Relaxed structures: P21/m HfTe3(10-1) on F-43m BN(110)

2 cells of HfTe3(10-1) on 9 of BN(110), with [010] along [1-1-4]; the film is strained by −1.8% and −2.6% in the plane and +1.2% along its normal. The learned potential PET-MAD placed the film on the substrate, for up to three pairs of terminations. DFT then relaxed up to 6 Å on each side of the interface, with the rest of the substrate held and the rest of the film rigid, and the same atoms of each slab alone.

The strained slab of P21/m HfTe3(10-1) alone (12 Hf and 36 Te atoms), relaxed in r2SCAN+rVV10:
48
Lattice="2.5531 7.2211 0 -10.2122 3.6106 0 0 0 28" pbc="T T F"
Te -3.32 4.28 6.941
Te -2.043 7.891 6.941
Te -6.934 5.557 7.046
Te -5.657 9.168 7.046
Te -1.102 1.465 7.26
Te 0.175 5.075 7.26
Hf -5.684 3.085 8.041
Hf -4.408 6.696 8.041
Hf -1.342 3.58 9.253
Hf -0.065 7.191 9.253
Te 0.027 1.065 9.767
Te 1.304 4.675 9.767
Te -6.337 5.348 9.762
Te -5.06 8.959 9.762
Te -3.821 2.425 10.222
Te -2.545 6.036 10.222
Te -1.161 3.517 12.416
Te 0.115 7.128 12.416
Te -9.015 4.251 12.698
Te -5.039 4.869 12.681
Te -7.738 7.862 12.698
Te -3.762 8.48 12.681
Hf -3.688 2.381 13.314
Hf -2.412 5.992 13.314
Hf 0.916 2.782 14.679
Hf 2.192 6.392 14.679
Te -7.946 3.904 15.313
Te -3.964 4.524 15.291
Te -6.669 7.515 15.313
Te -2.687 8.134 15.291
Te -1.612 1.643 15.577
Te -0.335 5.254 15.577
Te -9.2 6.365 17.731
Te -7.923 9.976 17.731
Te -6.721 3.46 18.104
Te -5.445 7.07 18.104
Te -2.873 4.13 18.176
Te -1.596 7.74 18.176
Hf -1.489 1.608 18.696
Hf -0.212 5.218 18.696
Hf -7.293 5.693 19.881
Hf -6.016 9.304 19.881
Te -1.713 3.717 20.689
Te -0.436 7.328 20.689
Te -6.104 3.241 20.926
Te -9.71 4.512 20.944
Te -4.828 6.852 20.926
Te -8.434 8.123 20.944

The strained slab of P21/m HfTe3(10-1) alone (12 Hf and 36 Te atoms), relaxed in r2SCAN+rVV10:
48
Lattice="2.5531 7.2211 0 -10.2122 3.6106 0 0 0 32" pbc="T T F"
Te -3.601 4.75 6.68
Te -2.325 8.362 6.68
Hf -4.779 3.135 8.841
Hf -3.501 6.745 8.841
Te -2.048 4.198 8.917
Te -0.771 7.81 8.916
Te -6.065 5.621 9.469
Te -4.789 9.23 9.469
Te -4.534 3.052 11.777
Te -3.257 6.663 11.777
Te -8.371 4.408 11.946
Te -7.094 8.019 11.946
Te -0.936 3.824 12.011
Te 0.341 7.435 12.011
Hf -5.791 5.526 12.624
Hf -4.515 9.136 12.624
Hf -2.545 2.358 13.959
Hf -1.269 5.969 13.959
Te 0.069 3.444 14.593
Te -7.436 4.07 14.571
Te 1.346 7.055 14.593
Te -6.159 7.681 14.571
Te -3.795 4.832 14.857
Te -2.519 8.443 14.857
Te -2.4 2.306 17.152
Te -1.123 5.916 17.152
Te -6.266 3.691 17.418
Te -8.97 6.671 17.435
Te -4.989 7.301 17.418
Te -7.693 10.281 17.435
Hf -3.652 4.777 18.05
Hf -2.375 8.388 18.05
Hf -0.371 1.594 19.378
Hf 0.905 5.205 19.378
Te -5.213 3.3 20.062
Te -7.999 6.321 20.058
Te -3.936 6.91 20.062
Te -6.722 9.931 20.058
Te -1.65 4.076 20.201
Te -0.373 7.687 20.201
Te -0.154 1.514 22.459
Te 1.123 5.125 22.459
Te -4.154 2.922 22.951
Te -2.878 6.533 22.951
Hf -1.451 4.003 23.145
Hf -0.174 7.614 23.145
Te -2.567 2.371 25.287
Te -1.291 5.982 25.287
